Relaxed structures from a DFT study of O on Si's site at the stacking fault on (001) in TiSi2 (Fddd)

They can include metastable forms and reference structures, such as a clean host or a free molecule. Learned potentials proposed many of the starting structures, and made any amorphous part.

A guest at one site (OSi71Ti36), relaxed in r2SCAN:
108
Lattice="7.1151 4.1322 0 -7.1573 4.1322 0 -1.1788 -2.0661 25.6527" pbc="T T T"
Si 1.162 0.676 1.021
Ti -1.196 2.068 1.024
Ti 3.56 2.067 1.023
Si -3.558 3.459 1.022
Si 1.201 3.459 1.019
Si 5.957 3.458 1.019
Si -1.238 4.808 1.02
Si 3.519 4.808 1.022
Ti 1.162 6.2 1.022
Si 0.028 1.395 3.157
Si -2.406 2.747 3.157
Si 2.35 2.744 3.156
Ti -4.77 4.136 3.153
Ti -0.013 4.135 3.151
Ti 4.745 4.137 3.151
Si -2.372 5.528 3.153
Si 2.386 5.529 3.155
Si -0.051 6.878 3.155
Ti 0.031 0.004 5.29
Si -2.335 1.394 5.287
Si 2.427 1.397 5.287
Si -4.771 2.743 5.289
Si -0.005 2.744 5.286
Si 4.742 2.746 5.279
Ti -2.37 4.139 5.288
Ti 2.387 4.138 5.284
Si 0.03 5.526 5.28
Si -1.195 0.683 7.422
Ti -3.547 2.078 7.418
Ti 1.216 2.065 7.42
Si -5.883 3.468 7.434
Si -1.137 3.455 7.412
Si 3.626 3.473 7.408
Si -3.593 4.811 7.425
Si 1.164 4.812 7.418
Ti -1.183 6.209 7.394
Si 6.033 3.451 9.544
Si -1.177 4.816 9.509
Si 1.237 0.681 9.62
Ti -1.139 2.074 9.571
Ti 3.607 2.091 9.552
Si -3.527 3.463 9.602
Si 1.268 3.452 9.556
Si 3.558 4.827 9.566
Ti 1.217 6.195 9.581
Si -2.256 5.498 11.561
Si 0.064 1.342 11.721
Si -2.331 2.802 11.686
Si 2.407 2.81 11.741
Ti 0.038 4.144 11.668
Ti 4.792 4.108 11.68
Si 2.436 5.48 11.742
Si -0.005 6.938 11.708
Ti -4.617 4.198 11.919
Si -1.049 3.314 13.81
Si 1.138 4.89 13.85
Ti -1.279 6.156 13.84
Si -1.225 0.741 13.862
Ti 1.196 2.054 13.913
Ti -3.58 2.216 13.889
Si -6.059 3.354 13.901
Si 3.567 3.546 13.85
O -3.512 4.397 14
Ti -2.588 4.149 15.757
Ti -0.059 0.006 16.011
Si -2.404 1.385 15.982
Si -4.948 2.68 16.045
Si -0.115 2.755 16.016
Si 4.653 2.759 15.971
Ti 2.294 4.111 15.992
Si -0.061 5.494 15.984
Si 2.231 1.459 16.171
Ti -2.419 -0.008 18.133
Si -7.248 2.72 18.144
Si -2.483 2.766 18.11
Si -2.426 5.504 18.103
Si -4.759 1.378 18.155
Si -0.023 1.39 18.152
Si 2.294 2.774 18.193
Ti -4.822 4.115 18.167
Ti -0.067 4.142 18.162
Si -1.198 -0.673 20.271
Si -3.626 0.671 20.28
Si 1.121 0.676 20.283
Ti -6.001 2.059 20.274
Ti -1.247 2.072 20.265
Ti 3.523 2.059 20.277
Si -3.592 3.457 20.278
Si 1.141 3.459 20.294
Si -1.293 4.809 20.276
Si -1.243 0.676 22.405
Ti -3.6 2.064 22.411
Ti 1.156 2.064 22.411
Si -5.961 3.456 22.407
Si -1.202 3.458 22.405
Si 3.552 3.453 22.409
Si -3.646 4.804 22.414
Si 1.117 4.808 22.415
Ti -1.242 6.2 22.41
Ti -0.017 0 24.538
Si -2.375 1.394 24.541
Si 2.382 1.393 24.543
Si -4.811 2.743 24.544
Si -0.056 2.741 24.543
Si 4.702 2.742 24.543
Ti -2.416 4.133 24.54
Ti 2.341 4.132 24.542
Si -0.021 5.525 24.543

A guest at one site (OSi71Ti36), relaxed in r2SCAN:
108
Lattice="7.1151 4.1322 0 -7.1573 4.1322 0 -1.1788 -2.0661 25.6527" pbc="T T T"
Si 1.117 0.71 1.014
Ti -1.224 2.124 1.021
Ti 3.525 2.096 1.034
Si -3.571 3.514 1.023
Si 1.165 3.503 1.022
Si 5.928 3.484 0.979
Si -1.282 4.892 0.964
Ti 1.134 6.258 1.013
Si 3.505 4.897 1.075
Si -0.01 1.428 3.148
Ti -4.809 4.164 3.142
Ti -0.063 4.172 3.131
Ti 4.714 4.16 3.149
Si -0.097 6.904 3.144
Si -2.449 2.774 3.155
Si 2.312 2.78 3.156
Si -2.405 5.56 3.152
Si 2.33 5.564 3.163
Ti -0.012 0.029 5.279
Si -2.372 1.416 5.28
Si 2.384 1.416 5.278
Si -4.812 2.776 5.283
Si -0.056 2.773 5.275
Si 4.699 2.768 5.284
Ti -2.412 4.162 5.282
Ti 2.344 4.16 5.283
Si -0.013 5.547 5.276
Si -1.247 0.683 7.415
Ti -3.597 2.075 7.399
Ti 1.16 2.075 7.396
Si -5.944 3.469 7.416
Si -1.185 3.469 7.416
Si 3.574 3.468 7.417
Si -3.646 4.815 7.417
Si 1.11 4.816 7.416
Ti -1.239 6.206 7.4
Si 1.154 0.694 9.555
Ti -1.195 2.069 9.567
Ti 3.563 2.069 9.568
Si -3.547 3.442 9.555
Si 1.21 3.442 9.555
Si 5.967 3.442 9.555
Si -1.245 4.825 9.557
Si 3.512 4.828 9.557
Ti 1.163 6.201 9.565
Si 0.021 1.32 11.707
Si -2.412 2.792 11.709
Si 2.346 2.791 11.71
Ti -4.776 4.118 11.683
Ti -0.018 4.118 11.685
Ti 4.739 4.119 11.684
Si -2.378 5.453 11.71
Si 2.378 5.451 11.709
Si -0.054 6.923 11.71
Si -1.197 0.701 13.858
Ti -3.563 2.036 13.886
Ti 1.196 2.035 13.886
Si -5.927 3.364 13.861
Si -1.17 3.362 13.862
Si 3.589 3.364 13.864
Si -3.604 4.838 13.857
Si 1.158 4.833 13.866
Ti -1.205 6.169 13.891
Ti 0.014 -0.043 16.01
Si -2.339 1.311 16.001
Si 2.434 1.34 16.012
Si -4.784 2.718 16.01
Si -0.031 2.716 16.011
Si 4.712 2.706 16.022
Ti -2.385 4.101 16.002
Ti 2.372 4.077 16.02
Si 0.024 5.463 16.018
Si -4.696 1.341 18.148
Si 0.076 1.355 18.146
Si -2.353 2.685 18.09
Ti -2.334 -0.05 18.179
Si -7.176 2.683 18.158
Si 2.387 2.661 18.209
Ti -4.765 4.091 18.16
Ti 0.023 4.082 18.172
Si -2.357 5.489 18.195
Si -3.508 3.27 20.119
Si -1.134 -0.732 20.313
Si -3.577 0.62 20.284
Si 1.166 0.62 20.311
Ti -5.911 2.035 20.288
Ti -1.183 2.012 20.266
Si 1.235 3.416 20.309
Si -1.164 4.742 20.264
Ti 3.602 1.865 20.583
Si -1.218 0.66 22.406
Ti -3.564 2.107 22.383
Si -6.01 3.419 22.414
Si -1.076 3.383 22.374
Si 1.123 4.816 22.422
O -3.283 5.026 22.397
Ti -1.332 6.135 22.419
Ti 1.222 2.062 22.453
Si 3.569 3.604 22.458
Ti -2.547 4.263 24.269
Ti -0.011 0.052 24.541
Si -2.38 1.438 24.526
Si -4.843 2.781 24.519
Si -0.08 2.786 24.548
Si -0.039 5.572 24.521
Si 4.686 2.832 24.57
Ti 2.318 4.172 24.56
Si 2.268 1.518 24.709

A guest at one site (OSi71Ti36), relaxed in r2SCAN:
108
Lattice="7.1151 4.1322 0 -7.1573 4.1322 0 -1.1788 -2.0661 25.6527" pbc="T T T"
Ti 3.52 2.255 0.748
Si 1.138 0.731 0.996
Ti -1.241 2.099 1.021
Si -3.579 3.514 1.022
Si 1.133 3.528 1.043
Si 5.947 3.516 0.996
Si -1.273 4.845 1
Ti 1.144 6.254 1.041
Si 3.473 4.982 1.182
Si 0.008 1.445 3.147
Si 2.33 2.777 3.11
Ti -4.819 4.181 3.139
Ti -0.06 4.181 3.145
Si -2.435 5.6 3.095
Si -2.442 2.791 3.155
Ti 4.726 4.174 3.158
Si 2.304 5.578 3.207
Si -0.103 6.91 3.156
Ti -0.015 0.041 5.276
Si -2.382 1.432 5.283
Si 2.388 1.436 5.271
Si -4.813 2.8 5.29
Si -0.061 2.784 5.275
Si 4.693 2.779 5.278
Ti -2.416 4.188 5.264
Ti 2.342 4.165 5.282
Si -0.017 5.564 5.283
Si -1.25 0.699 7.415
Ti -3.599 2.091 7.399
Ti 1.158 2.091 7.395
Si -5.95 3.488 7.42
Si -1.189 3.488 7.41
Si 3.574 3.488 7.421
Si -3.651 4.828 7.412
Si 1.107 4.831 7.416
Ti -1.242 6.223 7.398
Si 1.152 0.713 9.555
Ti -1.197 2.086 9.564
Ti 3.56 2.085 9.567
Si -3.551 3.459 9.554
Si 1.207 3.457 9.553
Si 5.964 3.459 9.556
Si -1.249 4.844 9.555
Si 3.508 4.844 9.557
Ti 1.159 6.218 9.566
Si 0.018 1.336 11.707
Si -2.415 2.807 11.709
Si 2.342 2.808 11.708
Ti -4.78 4.135 11.683
Ti -0.022 4.135 11.684
Ti 4.736 4.136 11.684
Si -2.381 5.471 11.708
Si 2.374 5.468 11.709
Si -0.058 6.942 11.71
Si -1.203 0.72 13.862
Ti -3.567 2.052 13.886
Ti 1.191 2.054 13.885
Si -5.931 3.379 13.862
Si -1.173 3.38 13.862
Si 3.584 3.38 13.86
Si -3.607 4.854 13.861
Si 1.152 4.852 13.863
Ti -1.208 6.185 13.889
Ti 0.008 -0.031 16.006
Si -2.339 1.339 16.01
Si 2.421 1.346 16.008
Si -4.798 2.73 16.015
Si -0.04 2.732 16.018
Si 4.718 2.73 16.016
Ti -2.39 4.104 16.003
Ti 2.368 4.103 16.002
Si 0.02 5.474 16.018
Si -4.698 1.358 18.149
Si -2.388 2.697 18.14
Si -2.343 5.484 18.149
Ti -2.35 -0.033 18.176
Si 0.069 1.36 18.162
Si -7.162 2.701 18.157
Si 2.344 2.701 18.153
Ti -4.759 4.104 18.169
Ti 0.018 4.09 18.189
Si -3.55 3.362 20.231
Si -1.117 -0.711 20.293
Si -3.589 0.619 20.285
Si 1.186 0.65 20.33
Ti -5.935 2.005 20.288
Ti -1.178 2.006 20.295
Ti 3.587 2.035 20.275
Si 1.239 3.371 20.343
Si -1.209 4.763 20.288
Si -3.477 4.678 22.247
Si -1.181 0.626 22.44
Ti -3.539 2.026 22.401
Si -5.915 3.36 22.391
Si -1.141 3.412 22.413
Si 3.625 3.42 22.439
Si 1.159 4.759 22.436
Ti -1.21 6.147 22.421
Ti 1.328 1.934 22.699
Ti 0.113 0.064 24.543
O 2.052 1.199 24.534
Si -2.343 1.383 24.538
Si -4.784 2.608 24.505
Si 4.788 2.78 24.547
Ti -2.441 4.137 24.51
Si -0.152 2.818 24.589
Ti 2.343 4.091 24.577
Si -0.001 5.541 24.554

A guest at one site (OSi71Ti36), relaxed in r2SCAN:
108
Lattice="7.1151 4.1322 0 -7.1573 4.1322 0 -1.1788 -2.0661 25.6527" pbc="T T T"
Si 1.158 0.673 1.02
Ti -1.201 2.065 1.024
Ti 3.557 2.064 1.024
Si -3.562 3.456 1.022
Si 1.196 3.456 1.02
Si 5.953 3.455 1.022
Si -1.242 4.805 1.02
Si 3.515 4.804 1.021
Ti 1.157 6.198 1.024
Si 0.015 1.393 3.156
Si -2.419 2.742 3.153
Si 2.339 2.741 3.153
Ti -4.783 4.131 3.15
Ti -0.024 4.132 3.15
Ti 4.733 4.132 3.151
Si -2.384 5.524 3.153
Si 2.373 5.524 3.153
Si -0.062 6.874 3.153
Ti -0.005 0.003 5.286
Si -2.367 1.39 5.282
Si 2.392 1.391 5.281
Si -4.805 2.742 5.283
Si -0.044 2.743 5.282
Si 4.71 2.742 5.278
Ti -2.403 4.133 5.284
Ti 2.352 4.135 5.28
Si -0.006 5.522 5.283
Si -1.235 0.684 7.421
Ti -3.587 2.067 7.404
Ti 1.174 2.068 7.405
Si -5.932 3.458 7.422
Si -1.177 3.455 7.418
Si 3.583 3.469 7.404
Si -3.629 4.806 7.411
Si 1.12 4.806 7.42
Ti -1.228 6.201 7.397
Ti 3.553 2.08 9.532
Si 5.959 3.447 9.548
Si -1.234 4.826 9.538
Si 1.147 0.694 9.565
Ti -1.21 2.079 9.584
Si -3.578 3.444 9.551
Si 1.218 3.445 9.558
Si 3.501 4.818 9.561
Ti 1.163 6.195 9.579
Si -2.366 5.477 11.607
Si 0.007 1.332 11.706
Si 2.372 2.777 11.723
Si -2.441 2.866 11.725
Ti -4.783 4.148 11.696
Ti -0.009 4.125 11.674
Ti 4.736 4.116 11.69
Si 2.386 5.444 11.729
Si -0.074 6.917 11.711
Si -6.004 3.357 13.849
Si 3.549 3.537 13.85
Si -1.226 0.746 13.858
Ti 1.194 2.042 13.88
Ti -3.6 2.151 13.903
Si -1.125 3.342 13.853
Si 1.119 4.877 13.855
Ti -1.29 6.161 13.878
O -3.694 4.93 14.628
Ti -2.44 4.14 15.949
Ti 0.012 0.009 15.999
Si 2.415 1.335 15.991
Si -2.35 1.392 16.006
Si -0.046 2.741 16.006
Si 4.765 2.874 16.033
Ti 2.347 4.102 15.994
Si -0.01 5.496 15.997
Si -4.898 2.663 16.059
Si -2.378 5.541 18.12
Ti -2.366 0.016 18.178
Si -4.713 1.375 18.166
Si 0.051 1.39 18.15
Si -7.19 2.737 18.153
Si -2.431 2.743 18.158
Si 2.341 2.737 18.161
Ti -4.77 4.126 18.157
Ti -0.016 4.133 18.16
Si -1.147 -0.678 20.287
Si -3.588 0.671 20.298
Si 1.169 0.668 20.287
Ti -5.961 2.056 20.282
Ti -1.193 2.064 20.275
Ti 3.564 2.061 20.277
Si 1.2 3.449 20.285
Si -3.555 3.455 20.284
Si -1.242 4.805 20.279
Si -1.218 0.673 22.413
Ti -3.575 2.065 22.417
Ti 1.182 2.062 22.418
Si -5.936 3.452 22.413
Si -1.178 3.456 22.41
Si 3.575 3.45 22.415
Si -3.619 4.803 22.413
Si 1.141 4.8 22.413
Ti -1.217 6.195 22.415
Ti 0 -0.004 24.541
Si -2.359 1.39 24.545
Si 2.399 1.389 24.546
Si -4.795 2.738 24.546
Si -0.039 2.738 24.546
Si 4.72 2.738 24.545
Ti -2.399 4.13 24.542
Ti 2.358 4.128 24.543
Si -0.002 5.521 24.546

A guest at one site (OSi71Ti36), relaxed in r2SCAN:
108
Lattice="7.1151 4.1322 0 -7.1573 4.1322 0 -1.1788 -2.0661 25.6527" pbc="T T T"
Si 1.157 0.69 1.017
Ti -1.201 2.082 1.018
Ti 3.557 2.081 1.022
Si -3.563 3.472 1.018
Si 1.195 3.472 1.017
Si 5.953 3.472 1.019
Si -1.243 4.822 1.017
Si 3.514 4.82 1.019
Ti 1.156 6.214 1.02
Ti -4.789 4.125 3.149
Ti 4.727 4.124 3.15
Si 0.011 1.385 3.152
Si -2.424 2.734 3.153
Si 2.333 2.735 3.153
Ti -0.03 4.125 3.151
Si -2.389 5.517 3.154
Si 2.368 5.517 3.154
Si -0.067 6.866 3.154
Ti 0.009 -0.012 5.286
Si -2.353 1.376 5.282
Si 2.406 1.376 5.284
Si -4.791 2.727 5.284
Si -0.031 2.727 5.283
Si 4.724 2.726 5.283
Ti -2.39 4.119 5.287
Ti 2.367 4.119 5.286
Si 0.005 5.507 5.286
Si -1.229 0.644 7.421
Ti -3.578 2.029 7.406
Ti 1.181 2.031 7.409
Si -5.92 3.425 7.422
Si -1.164 3.417 7.417
Si 3.597 3.425 7.421
Si -3.629 4.771 7.422
Si 1.129 4.772 7.423
Ti -1.22 6.166 7.408
Si -1.216 4.769 9.547
Si 1.161 0.644 9.564
Ti -1.164 2.026 9.584
Ti 3.572 2.029 9.573
Si -3.532 3.397 9.558
Si 1.247 3.403 9.565
Si 5.982 3.417 9.561
Si 3.532 4.777 9.57
Ti 1.176 6.156 9.575
Si -2.388 2.733 11.701
Ti -4.768 4.071 11.677
Ti 0.009 4.087 11.685
Ti 4.749 4.08 11.72
Si 2.389 5.392 11.711
Si -2.335 5.454 11.665
Si -0.049 6.886 11.7
Si 0.069 1.292 11.753
Si 2.349 2.732 11.753
Si -3.457 4.761 13.689
Si -5.935 3.236 13.82
Si -1.154 3.336 13.848
Si -1.176 0.678 13.883
Ti -3.545 2.015 13.868
Si 3.591 3.333 13.905
Si 1.164 4.8 13.877
Ti -1.207 6.133 13.885
Ti 1.303 1.89 14.139
O 2 1.148 15.937
Ti 0.118 0.06 15.994
Si -2.34 1.367 16.002
Si -4.794 2.614 15.959
Si -0.168 2.834 16.042
Si 4.824 2.818 16.016
Ti -2.422 4.129 15.963
Ti 2.346 4.074 16.043
Si 0.021 5.514 16.011
Ti -4.815 4.316 17.887
Si -4.746 1.435 18.148
Si -7.211 2.791 18.115
Si -2.452 2.783 18.126
Si -2.394 5.584 18.107
Ti -2.417 0.032 18.163
Si -0.024 1.465 18.165
Ti -0.036 4.185 18.176
Si 2.295 2.887 18.295
Si 1.16 0.708 20.232
Si -3.609 3.533 20.214
Si -1.163 -0.623 20.272
Si -3.618 0.728 20.283
Ti -5.994 2.109 20.267
Ti -1.23 2.112 20.273
Ti 3.555 2.107 20.29
Si 1.139 3.507 20.327
Si -1.281 4.845 20.28
Si -1.234 0.714 22.403
Ti -3.591 2.121 22.39
Ti 1.166 2.096 22.409
Si -5.946 3.502 22.397
Si -1.192 3.502 22.408
Si 3.557 3.5 22.413
Si -3.638 4.84 22.406
Si 1.129 4.859 22.417
Ti -1.232 6.237 22.404
Ti -0.018 0.021 24.534
Si -2.378 1.417 24.535
Si 2.384 1.417 24.544
Si -4.815 2.759 24.536
Si -0.058 2.762 24.54
Si 4.701 2.761 24.54
Ti -2.419 4.153 24.537
Ti 2.34 4.153 24.54
Si -0.023 5.549 24.544

A guest at one site (OSi71Ti36), relaxed in r2SCAN:
108
Lattice="7.1151 4.1322 0 -7.1573 4.1322 0 -1.1788 -2.0661 25.6527" pbc="T T T"
Si 1.146 0.703 1.022
Ti -1.208 2.096 1.019
Ti 3.55 2.097 1.017
Si -3.565 3.486 1.013
Si 1.19 3.487 1.017
Si 5.946 3.486 1.015
Si -1.249 4.843 1.021
Si 3.506 4.84 1.012
Ti 1.15 6.23 1.02
Si -2.429 2.753 3.149
Ti -4.792 4.142 3.147
Ti -0.034 4.143 3.147
Ti 4.722 4.143 3.144
Si 2.363 5.535 3.15
Si 0.006 1.402 3.151
Si 2.33 2.752 3.15
Si -2.396 5.535 3.15
Si -0.07 6.884 3.152
Ti 0.007 0.005 5.282
Si -2.355 1.393 5.279
Si 2.402 1.393 5.278
Si -4.793 2.746 5.279
Si -0.035 2.747 5.28
Si 4.722 2.746 5.277
Ti -2.393 4.138 5.281
Ti 2.364 4.138 5.282
Si 0.003 5.525 5.279
Si -1.228 0.66 7.418
Ti 1.179 2.05 7.399
Ti -3.578 2.05 7.401
Si -5.924 3.443 7.419
Si -1.166 3.443 7.417
Si 3.591 3.443 7.415
Si -3.63 4.79 7.415
Si 1.129 4.791 7.417
Ti -1.221 6.183 7.398
Si 1.169 0.668 9.561
Ti -1.176 2.044 9.571
Ti 3.579 2.044 9.565
Si -3.533 3.419 9.558
Si 1.229 3.416 9.553
Si 5.985 3.416 9.558
Si -1.231 4.805 9.553
Si 3.535 4.797 9.556
Ti 1.179 6.177 9.569
Si 0.037 1.284 11.719
Si -2.398 2.763 11.709
Si 2.361 2.759 11.704
Ti -4.764 4.094 11.698
Ti -0.003 4.088 11.677
Ti 4.763 4.095 11.7
Si -2.367 5.426 11.699
Si 2.403 5.44 11.695
Si -0.036 6.903 11.712
Si -1.153 3.333 13.846
Si 1.199 4.812 13.799
Si -1.148 0.658 13.917
Ti -3.541 2.006 13.887
Ti 1.218 2.015 13.893
Si 3.597 3.337 13.854
Si -5.943 3.356 13.905
Si -3.587 4.815 13.865
Ti -1.206 6.147 13.871
Si 0.063 5.345 15.851
Si -2.322 1.329 16.027
Si 2.428 1.311 16.035
Si -4.748 2.681 15.986
Si -0.026 2.701 16.009
Si 4.712 2.699 16.031
Ti -2.348 4.096 16.001
Ti 2.377 4.071 15.979
Ti 0.04 -0.204 16.285
Si -4.604 1.31 18.099
Si 2.331 2.724 18.137
Ti -0.003 4.177 18.132
Si -2.449 5.476 18.147
Ti -2.322 -0.009 18.202
Si 0.022 1.531 18.187
Si -2.439 2.749 18.154
O -6.829 2.934 18.182
Ti -4.898 4.063 18.165
Ti -6.102 2.199 19.994
Si -3.637 0.723 20.281
Si 1.143 0.78 20.307
Ti -1.234 2.104 20.297
Ti 3.555 2.119 20.277
Si -3.59 3.505 20.253
Si 1.182 3.505 20.258
Si -1.284 4.845 20.257
Si -1.303 -0.541 20.458
Ti -3.596 2.127 22.402
Ti 1.161 2.128 22.411
Si -5.962 3.489 22.366
Si -1.186 3.517 22.411
Si 3.55 3.506 22.41
Si -3.656 4.843 22.402
Si 1.103 4.894 22.355
Ti -1.246 6.228 22.422
Si -1.222 0.773 22.471
Ti -0.015 0.03 24.54
Si 2.377 1.43 24.537
Si -4.831 2.774 24.532
Si -0.065 2.778 24.545
Si 4.696 2.781 24.544
Ti -2.424 4.166 24.531
Ti 2.323 4.175 24.52
Si -0.016 5.564 24.541
Si -2.401 1.435 24.553

A guest at one site (OSi71Ti36), relaxed in r2SCAN:
108
Lattice="7.1151 4.1322 0 -7.1573 4.1322 0 -1.1788 -2.0661 25.6527" pbc="T T T"
Si 1.153 0.682 1.026
Ti -1.202 2.075 1.048
Si -3.555 3.475 1.035
Si 1.194 3.476 1.025
Si -1.251 4.817 1.037
Ti 1.158 6.213 1.025
Ti 3.543 2.062 1.075
Si 5.943 3.441 1.077
Si 3.524 4.821 1.071
Si 0.011 1.394 3.168
Si -2.425 2.744 3.176
Si 2.327 2.755 3.175
Ti -4.779 4.14 3.162
Ti -0.03 4.135 3.165
Ti 4.732 4.136 3.189
Si -2.381 5.529 3.182
Si 2.364 5.533 3.173
Si -0.052 6.874 3.175
Ti 0 0.005 5.297
Si -2.361 1.395 5.3
Si 2.396 1.392 5.292
Si -4.798 2.75 5.293
Si -0.041 2.747 5.293
Si 4.716 2.743 5.302
Ti -2.4 4.136 5.3
Ti 2.357 4.138 5.298
Si -0.007 5.519 5.295
Si -1.232 0.673 7.426
Ti -3.584 2.064 7.409
Ti 1.174 2.064 7.406
Si -5.931 3.456 7.423
Si -1.173 3.456 7.424
Si 3.585 3.456 7.425
Si -3.632 4.806 7.425
Si 1.125 4.804 7.425
Ti -1.225 6.195 7.409
Si 1.154 0.689 9.556
Ti -1.198 2.064 9.568
Ti 3.56 2.064 9.567
Si -3.55 3.436 9.556
Si 1.208 3.437 9.555
Si 5.963 3.435 9.557
Si -1.246 4.819 9.556
Si 3.51 4.82 9.557
Ti 1.16 6.196 9.566
Si 0.015 1.326 11.702
Si -2.415 2.796 11.701
Si 2.343 2.796 11.699
Ti -4.779 4.123 11.676
Ti -0.021 4.124 11.675
Ti 4.737 4.126 11.677
Si -2.383 5.459 11.7
Si 2.374 5.457 11.702
Si -0.057 6.926 11.7
Si -1.215 0.723 13.848
Si -5.945 3.391 13.849
Si -1.183 3.389 13.842
Si 3.571 3.39 13.841
Si -3.617 4.862 13.839
Si 1.139 4.863 13.841
Ti -3.579 2.061 13.871
Ti 1.178 2.062 13.868
Ti -1.221 6.192 13.869
Ti -0.002 -0.01 15.992
Si -2.353 1.365 15.994
Si 2.407 1.367 15.982
Si -4.808 2.747 15.992
Si -0.055 2.75 15.991
Si 4.704 2.751 15.983
Ti -2.404 4.116 15.969
Ti 2.356 4.127 15.972
Si 0.006 5.493 15.992
Ti -2.378 -0.016 18.141
Si -4.73 1.379 18.127
Si 0.023 1.386 18.136
Si -7.187 2.722 18.139
Si -2.439 2.73 18.13
Si 2.299 2.733 18.092
Ti -4.783 4.129 18.135
Si -2.347 5.512 18.091
Ti -0.028 4.121 18.161
Ti 3.54 2.05 20.219
Si -3.545 3.428 20.232
Si -1.137 -0.673 20.273
Si -3.601 0.673 20.262
Si 1.144 0.655 20.272
Ti -5.946 2.07 20.281
Ti -1.193 2.057 20.26
Si 1.2 3.475 20.267
Si -1.256 4.796 20.268
O 3.465 1.983 22.108
Si -1.19 0.675 22.394
Ti -3.559 2.055 22.394
Ti 1.302 2.076 22.419
Si -5.889 3.482 22.409
Si -1.288 3.496 22.382
Si 1.149 4.814 22.425
Ti -1.28 6.185 22.423
Si 3.727 3.623 22.572
Ti 0.02 0.019 24.543
Si -4.765 2.813 24.521
Si -0.04 2.766 24.516
Si 0.004 5.539 24.536
Si -2.328 1.412 24.564
Si 4.706 2.702 24.632
Ti -2.401 4.132 24.566
Ti 2.357 4.154 24.595
Si 2.397 1.417 24.675

A guest at one site (OSi71Ti36), relaxed in r2SCAN:
108
Lattice="7.1151 4.1322 0 -7.1573 4.1322 0 -1.1788 -2.0661 25.6527" pbc="T T T"
Si 1.155 0.702 1.001
Ti -1.195 2.08 1.025
Ti 3.584 2.103 0.996
Si -3.544 3.447 1.032
Si 1.279 3.488 0.997
Si 5.937 3.489 1.007
Si -1.228 4.812 1.022
Ti 1.163 6.227 1.032
Si 3.519 4.84 1.099
Si 0.04 1.415 3.147
Ti 0.008 4.148 3.133
Ti -4.774 4.151 3.14
Si -2.367 5.544 3.142
Si 2.367 2.75 3.159
Si -2.394 2.761 3.164
Ti 4.76 4.154 3.18
Si 2.389 5.539 3.165
Si -0.053 6.889 3.151
Ti 0.011 0.015 5.28
Si -2.349 1.411 5.293
Si 2.411 1.398 5.282
Si -4.787 2.762 5.283
Si -0.029 2.763 5.277
Si 4.73 2.753 5.287
Ti 2.373 4.148 5.29
Ti -2.385 4.154 5.285
Si 0.017 5.535 5.279
Si -1.221 0.681 7.419
Ti -3.574 2.075 7.402
Ti 1.184 2.073 7.397
Si -5.921 3.468 7.416
Si -1.161 3.467 7.418
Si 3.597 3.465 7.422
Si -3.623 4.814 7.419
Si 1.134 4.814 7.417
Ti -1.213 6.203 7.4
Si 1.157 0.698 9.553
Ti -1.193 2.073 9.566
Ti 3.564 2.072 9.568
Si -3.546 3.445 9.556
Si 1.211 3.443 9.554
Si 5.969 3.444 9.555
Si -1.242 4.83 9.555
Si 3.514 4.828 9.555
Ti 1.165 6.205 9.566
Si 0.018 1.331 11.707
Si -2.414 2.801 11.706
Si 2.342 2.801 11.705
Ti -4.778 4.129 11.68
Ti -0.02 4.129 11.681
Ti 4.737 4.129 11.68
Si -2.382 5.464 11.707
Si 2.374 5.461 11.708
Si -0.057 6.934 11.705
Si -1.219 0.734 13.855
Ti -3.582 2.066 13.882
Ti 1.176 2.067 13.882
Si -5.946 3.394 13.856
Si -1.186 3.393 13.857
Si 3.57 3.395 13.855
Si -3.619 4.868 13.854
Si 1.138 4.866 13.855
Ti -1.224 6.199 13.882
Ti -0.011 -0.009 15.998
Si -2.357 1.369 16.007
Si 2.401 1.366 16.006
Si -4.814 2.752 16.005
Si -0.06 2.751 16.01
Si 4.7 2.753 16.007
Ti -2.409 4.123 15.994
Ti 2.348 4.12 15.992
Si -0.001 5.496 16.007
Si -4.734 1.382 18.128
Si -7.204 2.728 18.14
Si -2.437 2.73 18.146
Si 2.317 2.725 18.143
Si -2.385 5.518 18.141
Ti -2.38 -0.008 18.165
Si 0.027 1.384 18.151
Ti -4.789 4.121 18.165
Ti -0.031 4.121 18.171
Si -1.165 -0.7 20.281
Si 1.154 0.641 20.302
Si -3.62 0.664 20.269
Ti -5.976 2.02 20.253
Ti -1.215 2.042 20.288
Ti 3.539 2.048 20.286
Si -3.58 3.43 20.264
Si 1.193 3.429 20.277
Si -1.276 4.788 20.279
Si -1.225 0.654 22.421
Ti -3.587 2.065 22.413
Si -6.015 3.309 22.362
Si -1.205 3.455 22.411
Si 3.621 3.503 22.389
Si -3.66 4.812 22.43
Si 1.121 4.773 22.412
Ti -1.271 6.163 22.422
Ti 1.21 2.035 22.471
O 2.458 1.238 23.786
Ti 0.097 0.04 24.511
Si -2.338 1.391 24.547
Si -0.105 2.781 24.546
Ti -2.425 4.129 24.544
Si 0.005 5.529 24.538
Si -4.797 2.67 24.562
Si 4.779 2.78 24.56
Ti 2.357 4.106 24.55
